Relaxed structures: In0.3125Ga0.6875As0.75Sb0.25/Al0.625Ga0.375As0.4375Sb0.5625 on InP(001)

Each layer is strained to the substrate's lattice, and an alloy is one quasirandom cell.

A superlattice of the two layers (Al17As28Ga22In9Sb20), relaxed in r2SCAN:
96
Lattice="8.3226 0 0 0 8.3226 0 0 0 35.6604" pbc="T T T"
Ga 4.056 4.224 0.621
Ga 4.137 8.244 0.605
Ga 0.107 4.188 0.731
In 8.297 8.284 0.785
As 2.119 4.151 2.122
As 2.223 8.318 2.096
Sb 6.204 4.241 2.155
As 6.055 8.226 2.15
In 2.152 2.039 3.702
In 2.206 6.263 3.656
Ga 6.08 6.351 3.705
In 6.167 1.964 3.752
As 0.011 1.888 5.214
Sb 8.23 6.386 5.161
As 4.226 6.292 5.311
As 4.148 2.048 5.392
In 8.307 4.06 6.609
Ga 4.181 4.186 6.614
Ga 0 0.054 6.842
Ga 4.165 8.321 6.8
As 2.09 0.01 8.201
As 6.235 0.02 8.219
Sb 2.175 4.168 8.247
Sb 6.149 4.154 8.271
Ga 2.124 1.975 9.691
Ga 6.204 1.984 9.701
Ga 6.218 6.349 9.679
Ga 2.108 6.363 9.672
As 8.319 2.106 10.999
As 0.007 6.225 10.981
As 4.171 2.003 11.101
As 4.158 6.319 11.088
Ga 0.051 4.176 12.347
Ga 4.112 4.153 12.353
Ga 4.181 0.006 12.552
In 8.28 8.312 12.561
As 2.087 4.136 13.724
As 2.178 0.029 13.918
Sb 6.234 4.227 13.9
As 6.124 8.266 14.068
In 2.175 6.19 15.326
In 2.097 2.134 15.433
Ga 6.12 6.298 15.506
In 6.239 2.043 15.622
As 4.177 6.223 17.005
Sb 8.286 6.244 16.967
As 0.077 2.092 17.117
As 4.099 2.107 17.107
Al 4.092 4.183 18.424
Ga 4.069 8.308 18.378
Al 0.139 0.061 18.482
Al 0.096 4.111 18.508
As 2.124 4.194 19.908
As 2.134 8.3 19.909
Sb 6.22 8.308 19.88
Sb 6.224 4.171 19.978
Al 2.13 2.084 21.233
Al 2.166 6.247 21.331
Al 6.222 2.037 21.479
Al 6.133 6.282 21.537
Sb 0.084 2.041 22.905
Sb 0.048 6.272 22.924
As 4.091 6.272 22.893
Sb 4.1 2.065 22.966
Al 0.013 4.149 24.448
Ga 4.134 4.289 24.351
Ga 4.055 8.209 24.437
Ga 0.122 0 24.54
Sb 2.116 4.189 25.976
Sb 6.196 4.203 25.967
As 2.121 8.273 25.961
Sb 6.218 8.286 25.952
Ga 2.183 1.969 27.36
Ga 6.117 2.073 27.481
Al 2.095 6.344 27.48
Al 6.245 6.255 27.616
As 4.1 2.048 28.889
Sb 0.038 2.061 28.888
As 0.063 6.269 28.897
As 4.115 6.276 28.897
Al 4.034 4.163 30.206
Ga 4.096 0.002 30.302
Al 0.143 4.282 30.338
Al 0.109 8.208 30.389
Sb 6.201 4.207 31.703
As 2.14 4.193 31.773
As 2.127 8.29 31.793
Sb 6.224 8.276 31.836
Al 2.095 2.081 33.105
Al 2.208 6.239 33.206
Al 6.251 2.13 33.276
Al 6.077 6.188 33.419
Sb 0.04 6.161 34.712
Sb 4.126 2.082 34.775
Sb 0.055 2.15 34.772
As 4.078 6.226 34.829
